Relaxed surfaces of Nb3Mn3ZnSi2 (Pnma)

Miller indices refer to the conventional cell with roughly a = 6.4 Å, b = 10.8 Å, c = 7.7 Å. A slab's termination, or an adsorbate's site, needn't be the most stable one. Unless it was free, the lattice is the bulk crystal's, which may come from another functional.

A (011) slab (24 Mn, 24 Nb, 16 Si and 8 Zn atoms), relaxed in r2SCAN:
72
Lattice="6.3941 0 0 0 13.3619 0 0 0 26.1861" pbc="T T F"
Zn 1.466 6.141 7.328
Zn 1.731 12.822 7.328
Mn 0.943 1.895 7.725
Nb 3.05 3.926 7.705
Mn 2.254 8.576 7.725
Nb 0.147 10.607 7.705
Mn 4.114 6.492 7.877
Mn 5.477 13.173 7.877
Si 4.89 2.217 8.122
Si 4.701 8.898 8.122
Nb 6.143 4.459 8.558
Nb 3.449 11.14 8.558
Nb 3.051 0.844 9.481
Nb 0.146 7.525 9.481
Si 1.674 3.203 9.713
Mn 2.256 5.581 9.733
Si 1.523 9.884 9.713
Mn 0.941 12.262 9.733
Mn 4.09 3.47 10.151
Si 4.66 5.844 10.245
Mn 5.501 10.15 10.151
Si 4.931 12.524 10.245
Nb 6.208 1.49 10.426
Nb 3.383 8.171 10.426
Nb 0.185 4.541 11.508
Nb 3.012 11.222 11.508
Si 1.673 0.148 11.715
Si 1.524 6.829 11.715
Mn 2.303 2.474 11.893
Mn 0.894 9.155 11.893
Mn 4.098 0.46 12.179
Mn 5.493 7.141 12.179
Zn 4.752 2.83 12.408
Zn 4.839 9.511 12.408
Nb 3.433 5.242 12.537
Nb 6.158 11.923 12.537
Nb 0.236 1.439 13.649
Nb 2.961 8.119 13.649
Zn 1.555 3.851 13.778
Zn 1.642 10.532 13.778
Mn 0.901 6.221 14.007
Mn 2.296 12.902 14.008
Mn 5.5 4.207 14.294
Mn 4.091 10.888 14.294
Si 4.87 6.533 14.471
Si 4.721 13.214 14.471
Nb 3.382 2.139 14.678
Nb 6.209 8.82 14.678
Nb 3.011 5.191 15.76
Nb 0.186 11.872 15.76
Si 1.463 0.837 15.941
Si 1.734 7.518 15.941
Mn 0.893 3.211 16.035
Mn 2.304 9.892 16.035
Mn 5.453 1.1 16.453
Si 4.871 3.478 16.473
Mn 4.138 7.781 16.453
Si 4.72 10.159 16.473
Nb 6.248 5.837 16.705
Nb 3.343 12.518 16.705
Nb 2.945 2.222 17.628
Nb 0.251 8.903 17.628
Si 1.693 4.464 18.064
Si 1.504 11.145 18.064
Mn 0.917 0.189 18.309
Mn 2.28 6.87 18.309
Nb 6.247 2.755 18.481
Mn 4.14 4.786 18.461
Nb 3.344 9.436 18.481
Mn 5.451 11.467 18.461
Zn 4.663 0.54 18.858
Zn 4.928 7.221 18.858

A (101) slab (36 Mn, 36 Nb, 24 Si and 12 Zn atoms), relaxed in r2SCAN:
108
Lattice="9.9477 0 0 0 10.9758 0 0 0 28.2914" pbc="T T F"
Zn 2.319 2.744 7.216
Si 2.368 6.406 7.316
Si 2.368 10.057 7.316
Nb 0.478 0.773 7.75
Nb 0.478 4.715 7.75
Nb 0.484 8.232 7.809
Nb 4.997 2.744 8.02
Nb 4.942 6.403 8.01
Nb 4.942 10.061 8.01
Mn 7.173 0.875 8.131
Mn 7.173 4.612 8.131
Mn 7.166 8.232 8.193
Zn 8.813 2.744 8.569
Si 8.789 6.421 8.726
Si 8.789 10.042 8.726
Mn 3.108 0.912 8.805
Mn 3.108 4.576 8.805
Mn 3.086 8.232 8.813
Mn 1.175 2.744 9.565
Mn 1.181 6.377 9.573
Mn 1.181 10.087 9.573
Si 5.301 0.918 9.849
Si 5.301 4.57 9.849
Zn 5.283 8.232 9.923
Mn 6.826 2.744 10.161
Mn 6.848 6.37 10.214
Mn 6.848 10.094 10.214
Nb 9.129 0.867 10.7
Nb 9.129 4.621 10.7
Nb 9.057 8.232 10.726
Si 1.86 0.921 11.011
Nb 3.805 2.744 11.002
Si 1.86 4.567 11.011
Nb 3.842 6.33 11.082
Zn 1.862 8.232 11.069
Nb 3.842 10.133 11.082
Zn 8.097 2.744 12.28
Si 8.094 6.385 12.317
Si 8.094 10.078 12.317
Nb 6.102 0.872 12.374
Nb 6.102 4.616 12.374
Nb 6.152 8.232 12.466
Nb 0.909 2.744 12.69
Nb 0.833 6.342 12.656
Nb 0.833 10.122 12.656
Mn 3.125 0.902 13.158
Mn 3.125 4.586 13.158
Mn 3.182 8.232 13.177
Zn 4.703 2.744 13.645
Si 4.686 6.39 13.64
Si 4.686 10.073 13.64
Mn 8.792 8.232 13.729
Mn 8.823 0.899 13.754
Mn 8.823 4.589 13.754
Mn 6.963 6.387 14.538
Mn 6.963 10.077 14.538
Mn 6.994 2.744 14.562
Zn 1.135 8.232 14.646
Si 1.152 0.902 14.652
Si 1.152 4.586 14.652
Mn 2.656 2.744 15.114
Mn 2.713 6.39 15.134
Mn 2.713 10.074 15.134
Nb 5.006 0.854 15.635
Nb 5.006 4.634 15.635
Nb 4.929 8.232 15.601
Nb 9.634 2.744 15.825
Nb 9.684 6.359 15.917
Nb 9.684 10.104 15.917
Si 7.692 0.897 15.975
Si 7.692 4.59 15.975
Zn 7.689 8.232 16.011
Nb 1.996 0.842 17.21
Zn 3.976 2.744 17.223
Nb 1.996 4.646 17.21
Si 3.978 6.409 17.281
Nb 2.033 8.232 17.289
Si 3.978 10.055 17.281
Nb 6.728 2.744 17.566
Nb 6.657 6.355 17.591
Nb 6.657 10.109 17.591
Mn 8.938 0.882 18.078
Mn 8.938 4.606 18.078
Mn 8.96 8.232 18.131
Zn 0.555 2.744 18.369
Si 0.536 6.406 18.443
Si 0.536 10.058 18.443
Mn 4.657 0.888 18.718
Mn 4.657 4.599 18.718
Mn 4.663 8.232 18.726
Mn 2.753 2.744 19.479
Mn 2.73 6.4 19.486
Mn 2.73 10.063 19.486
Si 6.996 0.933 19.566
Si 6.996 4.555 19.566
Zn 6.973 8.232 19.723
Mn 8.619 2.744 20.099
Mn 8.612 6.363 20.161
Mn 8.612 10.101 20.161
Nb 0.897 0.915 20.282
Nb 0.897 4.573 20.282
Nb 0.84 8.232 20.271
Nb 5.353 2.744 20.482
Nb 5.36 6.261 20.541
Nb 5.36 10.202 20.541
Si 3.47 0.918 20.976
Si 3.47 4.569 20.976
Zn 3.519 8.232 21.075

A (010) slab (12 Mn, 12 Nb, 8 Si and 4 Zn atoms, net moment 0.5 μB), relaxed in r2SCAN with the first 12 atoms held:
36
Lattice="6.3941 0 0 0 7.6205 0 0 0 23.9211" pbc="T T F"
Mn 2.299 0.422 11.043
Zn 4.755 1.032 11.043
Zn 1.558 2.778 11.043
Mn 5.496 3.388 11.043
Nb 3.004 5.172 11.043
Nb 6.201 6.258 11.043
Nb 0.226 1.276 12.925
Nb 3.423 2.534 12.925
Mn 0.891 4.269 12.893
Si 4.858 4.829 12.878
Si 1.661 6.602 12.878
Mn 4.088 7.161 12.893
Mn 2.273 0.49 7.33
Si 4.734 0.888 7.343
Si 1.537 2.922 7.343
Mn 5.47 3.32 7.33
Nb 2.95 5.139 7.608
Nb 6.147 6.292 7.608
Nb 0.224 1.282 9.129
Nb 3.421 2.528 9.129
Mn 0.882 4.291 9.209
Si 4.851 4.795 9.226
Si 1.654 6.636 9.226
Mn 4.079 7.139 9.209
Si 4.716 1.022 14.647
Si 1.519 2.789 14.647
Mn 2.298 0.453 14.691
Mn 5.495 3.358 14.691
Nb 2.986 5.046 14.692
Nb 6.183 6.385 14.692
Nb 0.162 1.461 16.329
Nb 3.359 2.349 16.329
Mn 0.999 4.22 16.582
Mn 4.196 7.21 16.582
Zn 4.808 4.675 16.701
Zn 1.611 6.756 16.701

A (121) slab (36 Mn, 36 Nb, 24 Si and 12 Zn atoms), relaxed in r2SCAN:
108
Lattice="9.9477 0 0 -1.7278 14.7119 0 0 0 25.4744" pbc="T T F"
Si 7.206 13.272 7.434
Mn 1.019 3.76 7.458
Zn 6.106 8.419 7.471
Mn 7.065 6.04 7.576
Nb 0.223 0.859 7.995
Si 0.207 10.428 7.957
Nb 7.527 10.672 7.972
Si -0.622 5.395 8.133
Mn -0.469 12.747 8.083
Mn 7.327 0.313 8.23
Nb 8.966 8.071 8.197
Nb 8.156 3.065 8.255
Zn 3.063 7.354 8.42
Mn 5.141 12.235 8.474
Si 2.411 2.209 8.725
Mn 1.247 14.574 8.711
Si 5.973 4.343 9.066
Nb 3.35 4.601 9.124
Nb 4.366 9.631 9.158
Nb 5.031 1.965 9.344
Mn 5.276 6.71 9.329
Nb 2.15 11.645 9.299
Zn 3.537 13.949 9.306
Mn 1.428 8.996 9.497
Mn 1.038 6.31 9.608
Mn 7.117 8.533 9.967
Si 8.781 1.289 10.052
Nb 0.261 3.519 10.122
Si 6.371 10.873 10.216
Nb 7.313 13.352 10.178
Nb 7.936 5.79 10.427
Nb -0.917 10.604 10.428
Mn 1.18 0.78 10.535
Zn 0.132 13.078 10.454
Si -0.523 7.945 10.709
Mn 7.227 2.986 10.767
Mn 6.769 0.269 11.014
Mn 2.995 2.54 11.157
Si 2.94 10 11.197
Zn 2.207 4.936 11.378
Nb 3.262 7.379 11.414
Nb 4.397 12.197 11.424
Nb 5 4.647 11.6
Si 5.962 7.096 11.653
Nb 2.175 14.488 11.662
Mn 5.228 9.394 11.816
Si 5.275 1.976 11.924
Mn 1.433 11.678 12.011
Zn 8.828 4.007 12.339
Mn 0.965 9.011 12.259
Mn 7.056 11.338 12.46
Nb 9.14 1.292 12.62
Si 6.333 13.637 12.62
Nb 0.251 6.272 12.651
Nb 7.968 8.44 12.822
Si 1.886 1.075 12.853
Nb -0.92 13.42 12.854
Mn 1.164 3.373 13.013
Zn -0.609 10.705 13.134
Mn 7.254 5.701 13.214
Mn 6.786 3.034 13.463
Si 2.944 12.736 13.549
Mn 2.991 5.318 13.658
Nb 6.044 0.223 13.811
Si 2.257 7.616 13.82
Nb 3.219 10.065 13.873
Nb 3.822 2.515 14.049
Nb 4.957 7.333 14.06
Zn 6.012 9.776 14.095
Si 5.28 4.712 14.276
Mn 5.225 12.172 14.316
Mn 1.451 14.442 14.46
Mn 0.992 11.726 14.706
Si 8.742 6.767 14.764
Mn 7.039 13.931 14.938
Zn 8.087 1.634 15.019
Nb 9.136 4.108 15.046
Nb 0.283 8.922 15.046
Nb 0.906 1.359 15.295
Si 1.848 3.838 15.258
Nb 7.958 11.193 15.351
Si -0.562 13.423 15.422
Mn 1.103 6.178 15.507
Mn 7.182 8.402 15.865
Mn 6.791 5.716 15.976
Mn 2.943 8.002 16.145
Nb 3.189 12.747 16.129
Zn 4.682 0.763 16.168
Nb 6.069 3.067 16.174
Nb 3.853 5.081 16.315
Nb 4.869 10.11 16.35
Si 2.247 10.369 16.407
Si 5.808 12.503 16.749
Mn 6.973 0.138 16.762
Mn 3.078 2.477 16.999
Zn 5.157 7.358 17.053
Nb 0.063 11.647 17.219
Mn 0.892 14.399 17.244
Nb -0.747 6.641 17.276
Si 8.842 9.317 17.341
Mn 8.688 1.964 17.391
Nb 0.692 4.04 17.502
Si 8.012 4.283 17.516
Nb 7.996 13.852 17.479
Mn 1.155 8.672 17.898
Si 1.013 1.44 18.039
Zn 2.113 6.293 18.002
Mn 7.2 10.951 18.015

A (120) slab (36 Mn, 36 Nb, 24 Si and 12 Zn atoms, net moment 0.6 μB), relaxed in r2SCAN with the first 44 atoms held:
108
Lattice="7.6205 0 0 0 16.8525 0 0 0 28.0301" pbc="T T F"
Zn 4.843 2.97 11.607
Zn 1.032 11.457 11.554
Nb 5.086 5.61 11.821
Mn 4.269 8.332 11.798
Mn 3.388 10.895 12.037
Nb 2.534 13.694 12.115
Si 2.791 16.279 12.23
Si 6.602 7.758 12.311
Nb 6.258 10.36 12.496
Mn 7.161 13.168 12.524
Nb 1.362 1.641 12.747
Mn 0.459 15.685 12.719
Si 1.019 4.243 12.932
Si 4.829 12.574 13.014
Nb 5.086 15.159 13.129
Mn 4.232 1.106 13.207
Mn 3.351 3.668 13.445
Nb 2.534 6.39 13.423
Zn 2.778 9.031 13.637
Zn 6.588 0.544 13.689
Nb 6.345 3.184 13.903
Mn 7.161 5.906 13.88
Mn 0.422 8.469 14.119
Nb 1.276 11.268 14.197
Si 1.019 13.853 14.312
Si 4.829 5.332 14.393
Nb 5.172 7.934 14.578
Mn 4.269 10.742 14.606
Mn 3.351 13.259 14.802
Nb 2.448 16.067 14.829
Si 2.791 1.817 15.014
Si 6.602 10.148 15.096
Nb 6.345 12.733 15.211
Mn 7.198 15.532 15.289
Mn 0.459 1.242 15.527
Nb 1.276 3.964 15.505
Zn 1.032 6.605 15.719
Zn 4.843 14.97 15.771
Nb 5.086 0.758 15.985
Mn 4.269 3.48 15.962
Mn 3.388 6.043 16.201
Nb 2.534 8.842 16.279
Si 2.791 11.427 16.394
Si 6.602 2.906 16.476
Zn 0.917 16.15 7.445
Mn 3.375 15.904 7.883
Si 2.834 4.337 7.974
Nb 2.508 1.711 8.124
Mn 7.191 1.25 8.318
Mn 0.509 3.702 8.487
Nb 6.116 15.303 8.559
Si 4.901 0.717 8.689
Si 0.995 9.11 8.668
Nb 1.393 6.509 8.767
Mn 4.21 6.047 9.02
Nb 4.974 3.244 9.065
Zn 6.568 5.449 9.324
Mn 3.317 8.511 9.256
Zn 2.909 13.855 9.301
Nb 2.529 11.185 9.472
Mn 7.196 10.866 9.613
Nb 6.438 8.059 9.814
Mn 0.437 13.336 9.801
Si 4.888 10.196 10.079
Nb 1.225 16.109 10.09
Si 1.006 1.848 10.189
Mn 4.28 15.659 10.418
Nb 5.129 12.812 10.498
Mn 3.36 1.229 10.586
Nb 2.502 4.065 10.685
Si 2.784 6.674 10.894
Nb 6.329 0.757 11.049
Si 6.59 14.985 10.983
Mn 7.18 3.585 11.052
Mn 0.433 6.062 11.306
Nb 1.22 8.814 11.353
Nb 6.328 5.508 16.647
Mn 7.196 8.353 16.747
Mn 0.489 10.767 16.936
Nb 1.373 13.641 16.91
Si 4.842 7.725 17.133
Si 1.042 16.273 17.065
Nb 5.018 10.31 17.312
Nb 2.542 1.521 17.528
Mn 4.214 13.143 17.454
Mn 3.335 15.626 17.683
Zn 6.605 12.525 17.779
Zn 2.748 4.153 17.921
Nb 6.418 15.197 18.037
Mn 7.16 1.076 18.167
Nb 1.137 6.361 18.257
Mn 0.421 3.502 18.367
Nb 5.177 3.112 18.548
Si 4.763 0.54 18.633
Si 1.093 8.927 18.693
Mn 4.337 5.85 18.791
Nb 2.578 11.137 18.878
Mn 3.373 8.231 19.002
Nb 6.34 7.811 19.204
Si 6.642 5.212 19.369
Mn 7.112 10.612 19.441
Si 2.706 13.719 19.379
Nb 1.111 15.763 19.531
Mn 0.441 12.98 19.713
Nb 5.097 12.68 19.918
Zn 4.765 9.993 20.14
Mn 4.383 15.368 20.064
Si 6.666 14.668 20.655

A (110) slab (24 Mn, 24 Nb, 16 Si and 8 Zn atoms), relaxed in r2SCAN:
72
Lattice="7.6205 0 0 0 12.7024 0 0 0 25.7605" pbc="T T F"
Zn 5.061 6.529 7.439
Mn 3.814 1.364 7.559
Nb 5.276 3.822 7.922
Mn 0.662 12.63 7.963
Si 6.328 1.469 8.052
Si 1.05 8.102 8.169
Nb 2.594 10.352 8.258
Mn 7.252 10.058 8.432
Nb 5.093 12.014 8.776
Si 2.831 3.278 8.912
Mn 3.304 7.712 8.973
Si 4.953 9.455 9.049
Nb 1.407 5.661 9.093
Mn 0.432 2.738 9.424
Mn 4.144 5.262 9.551
Nb 6.47 7.396 9.583
Nb 2.587 0.738 9.958
Zn 6.606 4.748 9.982
Zn 0.99 11.219 10.15
Mn 7.079 0.448 10.338
Nb 5.026 2.474 10.301
Mn 3.408 10.716 10.693
Nb 1.228 8.649 10.805
Si 2.783 6.487 11.093
Si 4.827 12.679 11.184
Mn 4.318 8.349 11.329
Nb 6.276 10.411 11.367
Nb 2.447 3.882 11.568
Mn 0.444 6.018 11.609
Si 0.983 1.642 11.816
Si 6.61 7.914 12.096
Mn 7.173 3.541 12.167
Nb 5.107 5.722 12.161
Mn 3.305 1.242 12.539
Nb 1.243 11.861 12.662
Zn 4.824 3.157 12.884
Zn 2.782 9.54 12.871
Nb 6.364 0.836 13.093
Mn 4.301 11.456 13.215
Nb 2.5 6.976 13.594
Mn 0.434 9.156 13.588
Si 0.997 4.783 13.659
Si 6.624 11.056 13.939
Mn 7.163 6.679 14.146
Nb 5.16 8.815 14.187
Nb 1.331 2.287 14.387
Mn 3.288 4.349 14.426
Si 2.78 0.019 14.57
Si 4.823 6.211 14.662
Nb 6.379 4.049 14.95
Mn 4.198 1.981 15.062
Mn 0.528 12.249 15.416
Nb 2.581 10.224 15.453
Zn 6.616 1.478 15.605
Zn 1.001 7.95 15.773
Nb 5.02 11.96 15.797
Nb 1.136 5.302 16.171
Mn 3.462 7.436 16.204
Mn 7.175 9.959 16.331
Si 2.653 3.243 16.706
Nb 6.2 7.036 16.662
Mn 4.303 4.986 16.783
Si 4.776 9.419 16.843
Nb 2.514 0.684 16.979
Mn 0.355 2.64 17.323
Nb 5.012 2.345 17.497
Si 6.557 4.595 17.586
Si 1.278 11.23 17.702
Mn 6.945 0.068 17.791
Nb 2.33 8.876 17.833
Mn 3.792 11.333 18.196
Zn 2.544 6.169 18.316

A (001) slab (24 Mn, 24 Nb, 16 Si and 8 Zn atoms, net moment 0.7 μB), relaxed in r2SCAN with the first 33 atoms held:
72
Lattice="6.3941 0 0 0 10.9758 0 0 0 29.9839" pbc="T T F"
Mn 2.299 2.744 12.045
Mn 2.306 6.382 12.082
Mn 2.306 10.082 12.082
Si 4.733 6.397 12.641
Si 4.733 10.067 12.641
Zn 4.755 2.744 12.655
Nb 0.226 0.862 12.898
Nb 0.226 4.626 12.898
Nb 0.193 8.232 12.984
Nb 3.39 8.232 14.071
Nb 3.423 0.862 14.157
Nb 3.423 4.626 14.157
Zn 1.558 2.744 14.4
Si 1.536 6.397 14.414
Si 1.536 10.067 14.414
Mn 5.496 2.744 15.01
Mn 5.503 6.382 14.973
Mn 5.503 10.082 14.973
Mn 0.891 0.894 15.892
Mn 0.891 4.594 15.892
Mn 0.898 8.232 15.855
Si 4.858 0.909 16.452
Si 4.858 4.579 16.452
Zn 4.836 8.232 16.465
Nb 2.971 6.35 16.709
Nb 2.971 10.114 16.709
Nb 3.004 2.744 16.795
Nb 6.201 2.744 17.881
Nb 6.168 6.35 17.967
Nb 6.168 10.114 17.967
Si 1.661 0.909 18.224
Si 1.661 4.579 18.224
Zn 1.639 8.232 18.21
Mn 5.806 2.744 7.569
Mn 1.155 8.232 8.142
Mn 0.978 0.678 8.208
Mn 0.978 4.809 8.208
Zn 4.878 8.232 8.678
Si 4.85 0.822 8.757
Si 4.85 4.665 8.757
Nb 3.05 2.744 9.216
Nb 2.977 6.353 9.279
Nb 2.977 10.111 9.279
Nb 6.186 2.744 10.241
Nb 6.2 6.346 10.337
Nb 6.2 10.117 10.337
Si 1.662 0.936 10.613
Si 1.662 4.551 10.613
Zn 1.638 8.232 10.638
Mn 4.098 0.907 11.131
Mn 4.098 4.581 11.131
Mn 4.116 8.232 11.134
Mn 4.112 1.021 18.807
Mn 4.112 4.467 18.807
Mn 4.084 8.232 18.762
Mn 2.298 2.744 19.727
Mn 2.284 6.382 19.677
Mn 2.284 10.081 19.677
Si 4.673 6.4 20.198
Si 4.673 10.063 20.198
Nb 0.216 0.767 20.463
Nb 0.216 4.721 20.463
Zn 4.809 2.744 20.636
Nb 0.159 8.232 20.554
Nb 3.312 8.232 21.532
Nb 3.246 0.74 21.592
Nb 3.246 4.748 21.592
Si 1.443 6.445 22.032
Si 1.443 10.019 22.032
Zn 1.303 2.744 22.054
Mn 5.352 6.598 22.597
Mn 5.352 9.865 22.597

A (111) slab (36 Mn, 36 Nb, 24 Si and 12 Zn atoms, net moment 0.4 μB), relaxed in r2SCAN with the first 48 atoms held:
108
Lattice="9.9477 0 0 4.11 12.0192 0 0 0 29.2534" pbc="T T F"
Mn 7.066 10.681 11.659
Nb 10.206 2.519 11.863
Nb 3.278 6.625 11.899
Si 5.958 6.429 12.223
Mn 10.918 8.423 12.178
Si 8.797 0.38 12.31
Zn 9.346 10.295 12.523
Mn 7.25 2.213 12.629
Zn 2.266 4.261 12.579
Nb 7.961 8.058 12.917
Nb 5.029 4.085 12.973
Mn 1.13 0.024 13.147
Mn 2.98 1.972 13.168
Nb 13.138 9.93 13.341
Nb 10.206 5.957 13.397
Zn 5.954 9.755 13.735
Mn 10.918 11.803 13.686
Zn 8.821 3.72 13.791
Si 5.261 1.616 14.004
Mn 7.25 5.592 14.137
Si 12.209 7.586 14.092
Nb 4.942 7.39 14.415
Nb 7.961 11.496 14.451
Mn 1.154 3.334 14.656
Mn 2.98 5.351 14.676
Nb 9.115 1.192 14.838
Nb 10.251 9.217 14.94
Si 1.848 1.082 15.2
Mn 6.775 3.113 15.152
Si 8.797 7.052 15.288
Si 5.261 4.967 15.5
Mn 7.283 8.906 15.636
Si 12.209 10.937 15.587
Nb 3.806 2.802 15.847
Nb 4.942 10.828 15.949
Mn 11.078 6.668 16.112
Mn 12.903 8.685 16.132
Nb 6.096 0.523 16.336
Nb 9.115 4.629 16.372
Si 1.848 4.433 16.696
Mn 6.808 6.427 16.651
Si 8.797 10.403 16.783
Zn 5.236 8.299 16.996
Mn 3.14 0.217 17.102
Zn 8.103 2.265 17.052
Nb 0.919 2.089 17.446
Nb 3.851 6.062 17.39
Mn 11.078 10.047 17.62
Si 3.052 2.188 7.793
Nb 4.453 4.345 7.971
Zn 6.419 6.305 7.952
Mn 1.52 4.121 8.134
Mn 5.37 1.921 8.608
Mn 7.17 4.004 8.624
Nb 9.107 6.064 8.719
Zn 10.213 11.584 8.95
Mn 0.993 1.628 9.119
Nb 7.47 11.986 9.129
Nb 4.525 7.904 9.207
Zn 2.849 5.87 9.276
Si 9.408 3.559 9.447
Si 6.383 9.629 9.417
Mn 11.21 7.798 9.511
Nb 7.981 1.501 10.083
Mn 7.165 7.358 10.139
Nb 8.953 9.442 10.079
Mn 5.24 5.428 10.151
Nb 3.303 3.202 10.365
Nb 4.436 11.222 10.528
Si 5.96 3.123 10.674
Mn 10.854 5.097 10.675
Si 12.913 9.05 10.834
Si 9.376 6.978 11.073
Mn 11.365 10.902 11.061
Si 2.232 0.927 11.157
Nb 4.947 0.801 11.423
Nb 7.921 4.805 11.389
Mn 5.293 8.698 11.582
Mn 12.897 11.954 17.669
Nb 9.058 7.925 17.85
Nb 6.089 3.964 17.86
Zn 4.706 1.718 18.207
Zn 11.837 7.732 18.179
Mn 6.806 9.797 18.263
Si 5.265 11.654 18.501
Mn 3.156 3.623 18.624
Si 8.101 5.554 18.583
Nb 3.772 9.552 18.84
Nb 10.768 5.381 18.876
Mn 6.95 1.357 19.192
Mn 8.807 3.302 19.178
Nb 9.152 11.167 19.207
Nb 6.174 7.207 19.286
Mn 2.796 1.057 19.75
Si 4.696 5.123 19.829
Si 11.777 11.087 19.841
Si 1.214 2.934 19.937
Nb 9.525 0.935 20.103
Mn 3.225 7.089 20.231
Nb 10.628 8.797 20.175
Si 8.023 8.971 20.183
Nb 5.075 2.649 20.621
Mn 6.944 4.699 20.62
Mn 8.719 6.715 20.651
Mn 2.713 4.421 21.212
Si 7.663 2.424 21.316
Nb 9.554 4.222 21.382
Zn 11.055 6.496 21.565

A (021) slab (36 Mn, 36 Nb, 24 Si and 12 Zn atoms, net moment 0.1 μB), relaxed in r2SCAN with the first 44 atoms held:
108
Lattice="6.3941 0 0 0 18.7818 0 0 0 28.8031" pbc="T T F"
Nb 3.423 2.56 11.843
Nb 3.004 5.801 11.858
Si 1.536 12.187 11.955
Mn 2.306 18.632 12.055
Mn 5.503 12.632 12.295
Si 4.733 0.295 12.395
Nb 6.201 6.682 12.492
Nb 0.226 9.923 12.507
Zn 1.639 16.34 12.685
Mn 0.891 3.987 12.831
Mn 4.095 16.836 13.042
Si 4.858 4.45 13.146
Nb 3.423 10.944 13.242
Nb 2.971 14.022 13.335
Si 1.536 1.734 13.431
Mn 2.299 8.13 13.535
Mn 5.503 2.197 13.745
Zn 4.755 8.625 13.892
Nb 6.168 15.043 14.07
Nb 0.193 18.284 14.084
Si 1.661 5.888 14.182
Mn 0.891 12.333 14.282
Mn 4.088 6.334 14.521
Si 4.858 12.778 14.621
Nb 3.39 0.383 14.719
Nb 2.971 3.624 14.733
Zn 1.558 10.041 14.912
Mn 2.306 16.47 15.058
Mn 5.496 10.537 15.268
Si 4.733 16.933 15.372
Nb 6.168 4.645 15.469
Nb 0.226 7.723 15.561
Si 1.661 14.217 15.657
Mn 0.898 1.831 15.762
Mn 4.088 14.68 15.972
Zn 4.836 2.326 16.118
Nb 3.423 8.744 16.297
Nb 3.004 11.985 16.311
Si 1.536 18.371 16.408
Mn 2.306 6.034 16.508
Mn 5.503 0.035 16.748
Si 4.733 6.479 16.848
Nb 6.201 12.866 16.946
Nb 0.226 16.107 16.96
Mn 2.379 12.318 7.731
Nb 3.487 15.036 7.721
Si 4.825 12.886 7.898
Zn 1.479 9.952 8.038
Mn 0.842 16.57 8.432
Nb 6.15 0.453 8.49
Mn 4.207 10.529 8.482
Si 4.783 17.088 8.598
Si 1.456 14.261 8.925
Mn 2.406 1.969 9.039
Nb 3.416 4.93 9.146
Nb 3.029 7.895 9.068
Zn 4.853 2.627 9.239
Mn 5.496 14.775 9.299
Mn 0.953 6.213 9.727
Nb 0.173 12.028 9.672
Si 1.789 18.452 9.691
Nb 6.158 8.913 9.775
Mn 4.151 0.225 10.012
Si 4.954 6.667 10.138
Nb 3.375 12.992 10.317
Nb 2.993 16.165 10.279
Zn 1.428 3.838 10.375
Mn 2.289 10.309 10.477
Mn 5.435 4.411 10.827
Si 4.68 10.76 10.933
Nb 6.15 17.223 11.029
Nb 0.216 1.505 11.086
Si 1.675 8.058 11.237
Mn 0.904 14.429 11.296
Mn 4.072 8.495 11.558
Zn 4.852 14.921 11.686
Zn 1.655 3.746 17.118
Mn 0.875 10.171 17.245
Mn 4.101 4.238 17.507
Si 4.872 10.608 17.566
Nb 3.414 17.161 17.717
Nb 2.953 1.444 17.774
Si 1.483 7.907 17.87
Mn 2.238 14.256 17.976
Mn 5.486 8.358 18.326
Zn 4.625 14.829 18.428
Nb 6.19 2.501 18.524
Nb 0.178 5.675 18.486
Si 1.757 12 18.666
Mn 0.954 18.442 18.791
Nb 2.961 9.754 19.028
Si 4.986 0.215 19.112
Nb 3.37 6.638 19.131
Mn 4.15 12.454 19.076
Mn 2.299 3.891 19.504
Zn 1.656 16.039 19.564
Nb 6.226 10.772 19.736
Nb 0.219 13.737 19.657
Mn 5.603 16.698 19.764
Si 4.653 4.406 19.878
Si 1.586 1.579 20.205
Mn 1.01 8.138 20.321
Nb 2.952 18.214 20.313
Mn 4.039 2.096 20.371
Zn 4.676 8.714 20.765
Si 1.628 5.78 20.905
Nb 0.29 3.631 21.082
Mn 5.576 6.349 21.072
